Relaxed structures from a DFT study of interstitial Cu at the extrinsic stacking fault on (111) in Si (Fd-3m)

They can include metastable forms, forms that only their symmetry keeps from distorting, and reference structures, such as a clean host or a free molecule. Many lattices were held, and may come from another functional. Learned potentials proposed many of the starting structures, and made any amorphous part.

A periodic cell with the fault and a point defect at one site (1 Cu and 240 Si atoms, charge +1), relaxed in r2SCAN:
241
Lattice="11.54 -6.6626 0 0 13.3252 0 0 0 31.4439" pbc="T T T"
Si 5.765 -3.329 2.33
Si 9.563 -3.301 2.312
Si 3.86 -0.008 2.323
Si 7.69 0.004 2.33
Si 1.921 3.347 2.322
Si 9.621 3.332 2.33
Si 5.815 3.359 2.315
Si -0.001 6.658 2.33
Si 3.849 6.658 2.331
Si 7.698 6.665 2.33
Si 11.527 6.657 2.322
Si 1.923 9.939 2.315
Si 11.481 -4.406 3.097
Si 5.777 -1.113 3.132
Si 9.613 -1.097 3.129
Si 3.896 2.25 3.101
Si 7.705 2.219 3.129
Si 11.531 2.212 3.13
Si 9.612 5.548 3.133
Si 1.924 5.56 3.133
Si 5.775 5.564 3.13
Si 3.855 8.874 3.129
Si 7.679 8.88 3.129
Si 1.925 12.154 3.099
Cu 1.9 1.113 3.928
Si 7.693 -4.441 5.483
Si 11.526 -4.433 5.49
Si 5.778 -1.114 5.483
Si 9.616 -1.11 5.483
Si 3.86 2.229 5.49
Si 7.695 2.221 5.483
Si 9.613 5.547 5.483
Si 1.925 5.561 5.483
Si 5.773 5.552 5.484
Si 0.001 8.881 5.484
Si 3.849 8.882 5.483
Si 1.925 12.2 5.49
Si 3.86 -2.222 6.271
Si 7.699 -2.223 6.274
Si 1.926 1.111 6.341
Si 5.778 1.101 6.271
Si 9.618 1.111 6.273
Si 7.691 4.439 6.274
Si 11.531 4.44 6.271
Si 0.006 4.454 6.27
Si 3.843 4.453 6.271
Si 1.926 7.778 6.275
Si 5.772 7.772 6.273
Si 9.61 7.763 6.271
Si 9.616 -5.55 8.627
Si 7.694 -2.221 8.627
Si 11.538 -2.221 8.626
Si 5.773 1.112 8.626
Si 9.618 1.11 8.627
Si 3.851 4.441 8.627
Si 7.695 4.441 8.628
Si 1.925 7.771 8.628
Si 5.771 7.772 8.627
Si 0.003 11.1 8.627
Si 3.848 11.1 8.627
Si 1.923 1.11 8.689
Si 5.772 -3.333 9.411
Si 9.616 -3.331 9.412
Si 3.859 -0.008 9.419
Si 7.695 -0.001 9.411
Si 1.924 3.345 9.42
Si 5.773 3.331 9.412
Si 9.618 3.33 9.411
Si 0.001 6.663 9.411
Si 3.849 6.662 9.411
Si 7.694 6.662 9.411
Si 11.528 6.654 9.42
Si 1.925 9.991 9.412
Si 5.771 -3.332 11.764
Si 9.618 -3.332 11.765
Si 3.85 -0.002 11.772
Si 7.695 -0.001 11.764
Si 1.925 3.332 11.772
Si 5.772 3.33 11.765
Si 9.618 3.331 11.764
Si 0.001 6.661 11.764
Si 3.848 6.661 11.765
Si 7.694 6.662 11.764
Si 1.925 9.993 11.765
Si -0.001 13.323 11.772
Si 7.694 -4.442 12.551
Si 5.774 -1.113 12.554
Si 9.618 -1.111 12.551
Si 0 2.221 12.553
Si 3.85 2.22 12.553
Si 7.696 2.22 12.551
Si 1.925 5.554 12.555
Si 5.771 5.551 12.551
Si 9.615 5.55 12.554
Si 0.001 8.882 12.551
Si 3.848 8.882 12.551
Si 1.925 12.213 12.553
Si 7.695 -4.442 14.925
Si 1.925 -1.111 14.926
Si 5.773 -1.111 14.927
Si 9.618 -1.11 14.925
Si 0.002 2.221 14.927
Si 3.849 2.221 14.927
Si 7.695 2.221 14.925
Si 1.925 5.553 14.927
Si 5.772 5.552 14.925
Si 9.617 5.552 14.927
Si 0.002 8.883 14.925
Si 3.848 8.883 14.924
Si 5.771 -3.332 15.71
Si 9.618 -3.331 15.71
Si 0.001 0 15.711
Si 3.849 -0.001 15.711
Si 7.695 0 15.711
Si 1.925 3.331 15.711
Si 5.772 3.331 15.711
Si 9.618 3.331 15.711
Si 0.001 6.663 15.711
Si 3.849 6.663 15.711
Si 7.694 6.663 15.711
Si 1.925 9.993 15.71
Si 5.772 -3.331 18.061
Si 9.618 -3.33 18.061
Si 0.002 0.001 18.062
Si 3.849 0.001 18.062
Si 7.695 0.001 18.061
Si 1.926 3.333 18.062
Si 5.772 3.333 18.062
Si 9.619 3.332 18.061
Si 0.002 6.664 18.062
Si 3.849 6.664 18.062
Si 7.696 6.664 18.061
Si 1.926 9.995 18.061
Si 9.618 -5.551 18.846
Si 3.849 -2.22 18.846
Si 7.695 -2.22 18.846
Si 1.925 1.112 18.847
Si 5.772 1.111 18.846
Si 9.618 1.111 18.847
Si 0.001 4.443 18.847
Si 3.849 4.443 18.847
Si 7.696 4.443 18.846
Si 1.925 7.774 18.846
Si 5.772 7.774 18.847
Si 0.002 11.105 18.846
Si 9.619 -5.551 21.22
Si 3.849 -2.219 21.219
Si 7.695 -2.219 21.219
Si 1.925 1.112 21.22
Si 5.772 1.112 21.22
Si 9.619 1.112 21.22
Si 0.002 4.444 21.22
Si 3.849 4.443 21.22
Si 7.696 4.443 21.22
Si 1.926 7.775 21.22
Si 5.772 7.775 21.22
Si 0.002 11.106 21.22
Si 5.772 -3.33 22.005
Si 9.619 -3.329 22.005
Si 0.002 0.002 22.005
Si 3.849 0.002 22.005
Si 7.696 0.002 22.005
Si 1.926 3.333 22.006
Si 5.773 3.333 22.006
Si 9.619 3.333 22.005
Si 0.002 6.665 22.006
Si 3.849 6.665 22.006
Si 7.696 6.664 22.005
Si 1.926 9.996 22.005
Si 5.772 -3.33 24.358
Si 9.619 -3.33 24.358
Si 0.002 0.001 24.358
Si 3.849 0.001 24.358
Si 7.695 0.001 24.358
Si 1.925 3.333 24.358
Si 5.772 3.333 24.358
Si 9.618 3.333 24.358
Si 0.002 6.664 24.359
Si 3.849 6.664 24.359
Si 7.695 6.664 24.358
Si 1.925 9.995 24.358
Si 7.696 -4.44 25.14
Si 1.925 -1.109 25.139
Si 5.772 -1.109 25.139
Si 9.619 -1.109 25.141
Si 0.002 2.223 25.139
Si 3.849 2.222 25.139
Si 7.695 2.222 25.141
Si 1.925 5.554 25.14
Si 5.772 5.554 25.141
Si 9.619 5.554 25.14
Si 0.002 8.886 25.141
Si 3.849 8.885 25.141
Si 7.694 -4.441 27.495
Si 1.925 -1.112 27.494
Si 5.77 -1.109 27.494
Si 9.618 -1.109 27.496
Si 0.001 2.222 27.494
Si 3.849 2.222 27.494
Si 7.695 2.222 27.496
Si 1.924 5.552 27.494
Si 5.771 5.553 27.496
Si 9.618 5.553 27.494
Si 0.001 8.884 27.496
Si 3.848 8.884 27.496
Si 9.619 -5.552 28.278
Si 3.849 -2.22 28.278
Si 7.694 -2.219 28.276
Si 1.925 1.111 28.271
Si 5.771 1.111 28.277
Si 9.618 1.112 28.28
Si 0.002 4.442 28.278
Si 3.847 4.442 28.278
Si 7.695 4.443 28.277
Si 1.925 7.773 28.277
Si 5.772 7.774 28.28
Si 0.001 11.106 28.278
Si 3.85 -2.222 30.634
Si 7.689 -2.217 30.63
Si 1.924 1.111 30.625
Si 5.772 1.11 30.633
Si 9.618 1.111 30.634
Si 0 4.445 30.634
Si 3.847 4.445 30.634
Si 7.699 4.445 30.631
Si 1.925 7.768 30.631
Si 5.771 7.773 30.634
Si 9.616 7.772 30.633
Si -0.001 11.103 30.634
Si 5.772 -3.332 31.42
Si 9.614 -3.329 31.405
Si 0.005 0.002 31.409
Si 3.844 0.003 31.41
Si 7.695 0.002 31.42
Si 1.924 3.327 31.409
Si 5.773 3.333 31.407
Si 9.617 3.331 31.421
Si 0.001 6.664 31.42
Si 3.849 6.664 31.421
Si 7.694 6.663 31.42
Si 1.925 9.991 31.407

A periodic cell with the fault and a point defect at one site (1 Cu and 240 Si atoms, charge +1), relaxed in r2SCAN:
241
Lattice="11.54 -6.6626 0 0 13.3252 0 0 0 31.4439" pbc="T T T"
Cu 1.928 -1.1 0.773
Si 5.776 -3.332 2.344
Si 9.615 -3.327 2.343
Si 7.694 0.004 2.343
Si 1.923 3.343 2.344
Si 5.77 3.336 2.343
Si 9.609 3.331 2.344
Si -0.001 6.665 2.343
Si 3.846 6.665 2.343
Si 7.692 6.667 2.343
Si 11.525 -6.651 2.352
Si 3.86 0.012 2.351
Si 1.923 9.982 2.352
Si 7.697 -4.441 3.134
Si 5.777 -1.116 3.131
Si 9.616 -1.107 3.132
Si 0.004 2.236 3.131
Si 3.842 2.236 3.131
Si 7.688 2.222 3.134
Si 11.527 2.223 3.131
Si 9.608 5.546 3.131
Si 1.923 5.561 3.134
Si 5.769 5.556 3.132
Si 3.858 8.886 3.131
Si 1.923 -1.107 3.197
Si 7.693 -4.438 5.488
Si 11.537 -4.437 5.487
Si 1.924 -1.106 5.547
Si 5.772 -1.104 5.487
Si 9.617 -1.107 5.487
Si 3.85 2.225 5.487
Si 7.694 2.225 5.488
Si 1.923 5.555 5.488
Si 5.77 5.556 5.487
Si 9.614 5.558 5.487
Si 0.001 8.884 5.487
Si 3.846 8.884 5.487
Si 9.615 -5.547 6.273
Si 3.859 -2.224 6.28
Si 7.695 -2.217 6.272
Si 1.924 1.129 6.28
Si 5.772 1.115 6.273
Si 9.616 1.114 6.272
Si 0 4.447 6.272
Si 3.847 4.447 6.272
Si 7.692 4.446 6.272
Si 11.528 4.439 6.28
Si 1.923 7.775 6.273
Si 5.771 7.776 6.272
Si 9.617 -5.548 8.628
Si 3.849 -2.218 8.635
Si 7.694 -2.217 8.627
Si 1.924 1.116 8.635
Si 5.771 1.114 8.628
Si 9.618 1.114 8.627
Si 0 4.445 8.627
Si 3.847 4.445 8.627
Si 7.694 4.446 8.627
Si 1.924 7.776 8.628
Si 5.77 7.777 8.627
Si -0.001 11.107 8.635
Si 5.773 -3.329 9.412
Si 9.617 -3.327 9.41
Si -0.001 0.005 9.412
Si 3.849 0.004 9.412
Si 7.694 0.004 9.41
Si 1.924 3.338 9.413
Si 5.771 3.335 9.41
Si 9.615 3.334 9.413
Si 0 6.666 9.41
Si 3.847 6.666 9.41
Si 7.694 6.666 9.41
Si 1.924 9.996 9.412
Si 5.771 -3.328 11.765
Si 9.617 -3.328 11.763
Si 0 0.004 11.765
Si 3.848 0.004 11.765
Si 7.694 0.003 11.763
Si 1.924 3.336 11.765
Si 5.771 3.335 11.763
Si 9.617 3.334 11.765
Si 0.001 6.666 11.763
Si 3.848 6.666 11.763
Si 7.694 6.666 11.763
Si 1.924 9.997 11.765
Si 1.924 -1.107 12.55
Si 5.771 -1.107 12.55
Si 9.618 -1.107 12.549
Si 0.001 2.225 12.55
Si 3.848 2.225 12.55
Si 5.771 5.556 12.549
Si 9.617 5.556 12.55
Si 3.848 8.887 12.55
Si 7.695 -4.439 12.55
Si 7.694 2.224 12.55
Si 1.924 5.556 12.55
Si 0.001 8.887 12.55
Si 7.695 -4.439 14.923
Si 1.925 -1.107 14.923
Si 5.771 -1.107 14.923
Si 9.618 -1.107 14.923
Si 0.001 2.225 14.923
Si 3.848 2.225 14.923
Si 7.694 2.224 14.924
Si 1.925 5.556 14.924
Si 5.771 5.556 14.923
Si 9.618 5.555 14.923
Si 0.001 8.887 14.923
Si 3.848 8.887 14.923
Si 5.771 -3.328 15.708
Si 9.618 -3.328 15.708
Si 0.001 0.003 15.708
Si 3.848 0.003 15.708
Si 7.694 0.003 15.708
Si 1.924 3.335 15.708
Si 5.771 3.335 15.708
Si 9.617 3.334 15.708
Si 0.001 6.666 15.709
Si 3.848 6.666 15.708
Si 7.694 6.666 15.708
Si 1.924 9.997 15.708
Si 5.771 -3.328 18.059
Si 9.618 -3.328 18.059
Si 0.001 0.003 18.059
Si 3.848 0.003 18.059
Si 7.695 0.003 18.059
Si 1.925 3.335 18.059
Si 5.771 3.335 18.059
Si 9.618 3.334 18.059
Si 0.001 6.666 18.059
Si 3.848 6.666 18.059
Si 7.695 6.666 18.059
Si 1.925 9.997 18.059
Si 9.618 -5.549 18.844
Si 3.848 -2.218 18.844
Si 7.695 -2.218 18.845
Si 1.924 1.114 18.844
Si 5.771 1.114 18.844
Si 9.618 1.113 18.845
Si 0.001 4.445 18.845
Si 3.848 4.445 18.845
Si 7.694 4.445 18.845
Si 1.924 7.776 18.844
Si 5.771 7.776 18.845
Si 0.001 11.107 18.844
Si 9.617 -5.549 21.218
Si 3.847 -2.218 21.217
Si 7.694 -2.218 21.218
Si 1.924 1.113 21.217
Si 5.771 1.114 21.218
Si 9.617 1.113 21.218
Si 0.001 4.445 21.218
Si 3.848 4.445 21.218
Si 7.694 4.445 21.218
Si 1.924 7.776 21.218
Si 5.771 7.776 21.218
Si 0.001 11.107 21.217
Si 5.771 -3.328 22.003
Si 9.618 -3.328 22.004
Si 0.001 0.003 22.003
Si 3.848 0.003 22.003
Si 7.694 0.003 22.004
Si 1.924 3.334 22.003
Si 5.771 3.334 22.004
Si 9.618 3.335 22.003
Si 0.001 6.666 22.004
Si 3.848 6.666 22.004
Si 7.695 6.665 22.004
Si 1.924 9.997 22.003
Si 5.77 -3.328 24.355
Si 9.617 -3.328 24.357
Si -0.001 0.004 24.355
Si 3.848 0.003 24.355
Si 7.694 0.003 24.357
Si 1.924 3.334 24.355
Si 5.77 3.335 24.357
Si 9.617 3.334 24.355
Si 0 6.666 24.357
Si 3.847 6.665 24.357
Si 7.693 6.665 24.357
Si 1.924 9.996 24.355
Si 7.693 -4.438 25.137
Si 1.924 -1.107 25.133
Si 5.77 -1.108 25.139
Si 9.617 -1.107 25.14
Si 0.001 2.224 25.139
Si 3.846 2.224 25.139
Si 7.695 2.224 25.137
Si 1.924 5.554 25.137
Si 5.77 5.555 25.14
Si 9.618 5.555 25.139
Si 0 8.887 25.139
Si 3.847 8.887 25.139
Si 7.688 -4.436 27.49
Si 1.923 -1.107 27.487
Si 5.772 -1.109 27.494
Si 9.616 -1.107 27.495
Si 0 2.227 27.494
Si 3.846 2.227 27.494
Si 7.698 2.227 27.49
Si 11.537 2.223 27.494
Si 1.923 5.55 27.491
Si 5.77 5.555 27.495
Si 9.614 5.554 27.494
Si 3.849 8.886 27.494
Si 9.614 -5.547 28.266
Si 3.843 -2.215 28.271
Si 7.694 -2.217 28.28
Si 1.923 1.109 28.271
Si 5.773 1.116 28.266
Si 9.616 1.113 28.28
Si -0.001 4.446 28.28
Si 3.847 4.446 28.28
Si 7.692 4.445 28.28
Si 1.923 7.774 28.267
Si 5.77 7.776 28.28
Si 0.004 11.11 28.271
Si 9.567 -5.52 30.617
Si 3.859 -2.224 30.628
Si 7.689 -2.214 30.634
Si 11.539 -2.222 30.634
Si 1.923 1.129 30.628
Si 5.82 1.144 30.617
Si 9.621 1.116 30.634
Si 3.847 4.441 30.634
Si 7.697 4.449 30.634
Si 11.527 4.439 30.628
Si 1.923 7.721 30.618
Si 5.765 7.778 30.634
Si 11.484 -6.627 31.406
Si 5.776 -3.331 31.437
Si 9.612 -3.315 31.433
Si 3.904 0.037 31.404
Si 7.706 0.001 31.433
Si 11.531 -0.005 31.433
Si 1.923 3.343 31.437
Si 5.774 3.348 31.433
Si 9.61 3.332 31.437
Si 3.855 6.658 31.433
Si 7.68 6.664 31.433
Si 1.923 9.935 31.406

A periodic cell with the fault and a point defect at one site (1 Cu and 240 Si atoms, charge +1), relaxed in r2SCAN:
241
Lattice="11.54 -6.6626 0 0 13.3252 0 0 0 31.4439" pbc="T T T"
Si 1.923 3.381 2.248
Si 9.574 -3.279 2.32
Si 3.859 -0.012 2.32
Si 7.687 0.01 2.327
Si 9.619 3.329 2.326
Si 5.812 3.383 2.321
Si -0.001 6.68 2.327
Si 3.848 6.68 2.327
Si 7.699 6.673 2.327
Si 11.527 6.65 2.32
Si 1.924 10.008 2.333
Si 5.767 9.992 2.326
Si 7.688 -4.437 3.123
Si 11.459 -4.443 3.073
Si 1.924 -1.093 3.127
Si 5.778 -1.118 3.117
Si 9.615 -1.076 3.13
Si 3.926 2.22 3.074
Si 7.699 2.225 3.123
Si 9.609 5.544 3.117
Si 1.924 5.575 3.113
Si 5.772 5.586 3.129
Si 0.004 8.895 3.123
Si 3.843 8.895 3.123
Cu 1.92 2.268 4.32
Si 11.452 -4.444 5.533
Si 5.772 -1.148 5.471
Si 9.608 -1.103 5.483
Si 3.933 2.218 5.532
Si 7.7 2.215 5.478
Si 1.923 5.532 5.474
Si 9.615 5.515 5.471
Si 5.779 5.559 5.483
Si 0.004 8.871 5.477
Si 3.843 8.87 5.477
Si 7.687 8.878 5.477
Si 1.924 12.191 5.486
Si 7.7 -2.233 6.274
Si 11.526 -2.21 6.283
Si 1.923 1.059 6.348
Si 5.817 1.054 6.283
Si 9.62 1.112 6.275
Si 7.687 4.43 6.274
Si 3.861 4.452 6.283
Si 9.569 7.716 6.283
Si 1.924 7.757 6.267
Si 5.767 7.774 6.275
Si 0 11.086 6.274
Si 3.847 11.086 6.274
Si 7.693 -2.222 8.628
Si 11.534 -2.214 8.637
Si 5.775 1.105 8.637
Si 9.617 1.114 8.629
Si 3.854 4.449 8.637
Si 7.695 4.441 8.628
Si 1.924 7.768 8.624
Si 5.77 7.777 8.629
Si 9.613 7.768 8.637
Si 0.003 11.1 8.628
Si 3.845 11.1 8.628
Si 1.924 1.129 8.687
Si 5.771 -3.329 9.415
Si 9.614 -3.333 9.413
Si 3.853 -0.006 9.419
Si 7.7 -0.003 9.417
Si 5.774 3.33 9.413
Si 9.618 3.333 9.415
Si 1.924 3.357 9.426
Si -0.001 6.669 9.416
Si 3.849 6.669 9.416
Si 7.688 6.66 9.417
Si 11.535 6.657 9.419
Si 1.924 9.989 9.411
Si 5.771 -3.331 11.767
Si 9.617 -3.333 11.766
Si 3.849 -0.002 11.772
Si 7.696 -0.001 11.769
Si 1.924 3.336 11.776
Si 5.772 3.329 11.766
Si 9.618 3.331 11.767
Si 0 6.664 11.768
Si 3.848 6.664 11.768
Si 7.693 6.661 11.769
Si 1.924 9.991 11.765
Si 0 13.323 11.772
Si 7.694 -4.443 12.553
Si 5.773 -1.112 12.555
Si 9.619 -1.112 12.553
Si 0.001 2.221 12.553
Si 3.849 2.221 12.553
Si 7.696 2.22 12.553
Si 1.925 5.557 12.558
Si 5.77 5.55 12.553
Si 9.616 5.551 12.555
Si 0.001 8.884 12.554
Si 3.849 8.884 12.554
Si 1.925 12.211 12.553
Si 7.695 -4.442 14.926
Si 1.925 -1.111 14.926
Si 5.772 -1.11 14.928
Si 9.619 -1.111 14.926
Si 0.002 2.221 14.927
Si 3.849 2.221 14.926
Si 7.696 2.221 14.926
Si 1.925 5.554 14.929
Si 5.772 5.551 14.926
Si 9.618 5.552 14.928
Si 0.002 8.884 14.927
Si 3.849 8.884 14.927
Si 5.772 -3.331 15.711
Si 9.618 -3.332 15.711
Si 0.002 0 15.711
Si 3.848 0 15.711
Si 7.696 0 15.711
Si 1.925 3.332 15.711
Si 5.772 3.331 15.711
Si 9.618 3.331 15.711
Si 0.001 6.663 15.712
Si 3.849 6.663 15.712
Si 7.695 6.663 15.711
Si 1.925 9.993 15.711
Si 5.773 -3.331 18.062
Si 9.619 -3.331 18.061
Si 0.003 0 18.061
Si 3.849 0 18.061
Si 7.696 0 18.061
Si 1.926 3.332 18.061
Si 5.773 3.332 18.061
Si 9.619 3.332 18.062
Si 0.002 6.663 18.062
Si 3.85 6.663 18.062
Si 7.696 6.663 18.061
Si 1.926 9.994 18.062
Si 9.619 -5.552 18.845
Si 3.849 -2.221 18.846
Si 7.696 -2.221 18.846
Si 1.926 1.111 18.846
Si 5.772 1.111 18.845
Si 9.619 1.111 18.847
Si 0.002 4.442 18.846
Si 3.849 4.442 18.846
Si 7.696 4.442 18.846
Si 1.926 7.773 18.846
Si 5.773 7.774 18.847
Si 0.002 11.105 18.846
Si 9.619 -5.552 21.218
Si 3.849 -2.221 21.219
Si 7.696 -2.22 21.219
Si 1.926 1.111 21.219
Si 5.773 1.111 21.218
Si 9.619 1.111 21.219
Si 0.003 4.442 21.219
Si 3.849 4.442 21.219
Si 7.696 4.442 21.219
Si 1.926 7.773 21.218
Si 5.773 7.774 21.219
Si 0.003 11.105 21.219
Si 5.773 -3.33 22.005
Si 9.619 -3.331 22.004
Si 0.003 0.001 22.004
Si 3.849 0.001 22.004
Si 7.696 0.001 22.004
Si 1.926 3.332 22.005
Si 5.773 3.332 22.004
Si 9.619 3.332 22.004
Si 0.003 6.663 22.004
Si 3.849 6.663 22.004
Si 7.696 6.663 22.004
Si 1.926 9.994 22.003
Si 5.772 -3.331 24.357
Si 9.618 -3.331 24.356
Si 0.002 0 24.356
Si 3.849 0 24.356
Si 7.695 0.001 24.356
Si 1.925 3.332 24.357
Si 5.772 3.331 24.356
Si 9.619 3.332 24.357
Si 0.002 6.663 24.356
Si 3.849 6.663 24.356
Si 7.696 6.663 24.356
Si 1.925 9.993 24.355
Si 7.695 -4.441 25.138
Si 1.925 -1.112 25.135
Si 5.772 -1.109 25.138
Si 9.618 -1.11 25.136
Si 0.002 2.221 25.138
Si 3.849 2.221 25.138
Si 7.696 2.221 25.138
Si 1.925 5.553 25.138
Si 5.773 5.553 25.136
Si 9.619 5.553 25.138
Si 0.002 8.883 25.137
Si 3.849 8.883 25.137
Si 7.694 -4.441 27.492
Si 5.77 -1.109 27.493
Si 9.616 -1.11 27.49
Si 0 2.221 27.492
Si 3.849 2.221 27.492
Si 7.695 2.221 27.492
Si 1.925 5.555 27.493
Si 5.773 5.553 27.49
Si 9.619 5.554 27.493
Si 0.001 8.883 27.492
Si 3.848 8.883 27.492
Si 1.925 12.21 27.488
Si 9.617 -5.551 28.276
Si 3.849 -2.222 28.274
Si 7.693 -2.22 28.274
Si 1.925 1.105 28.266
Si 5.772 1.112 28.276
Si 9.618 1.11 28.275
Si 0 4.443 28.27
Si 3.849 4.444 28.27
Si 7.696 4.443 28.274
Si 1.925 7.776 28.277
Si 5.771 7.773 28.275
Si 0.001 11.103 28.274
Si 9.614 -5.552 30.632
Si 7.688 -2.219 30.628
Si 11.534 -2.216 30.624
Si 1.924 1.083 30.618
Si 5.774 1.111 30.632
Si 9.617 1.108 30.629
Si 3.854 4.447 30.624
Si 7.699 4.443 30.628
Si 1.924 7.777 30.633
Si 5.771 7.77 30.629
Si -0.001 11.098 30.628
Si 3.849 11.098 30.628
Si 9.613 -3.328 31.41
Si 3.854 -0.008 31.41
Si 7.695 0 31.417
Si 1.924 3.312 31.353
Si 5.775 3.335 31.41
Si 9.617 3.327 31.416
Si 0.003 6.666 31.417
Si 3.845 6.666 31.417
Si 7.693 6.662 31.417
Si 11.534 6.655 31.409
Si 1.924 9.998 31.421
Si 5.77 9.989 31.416
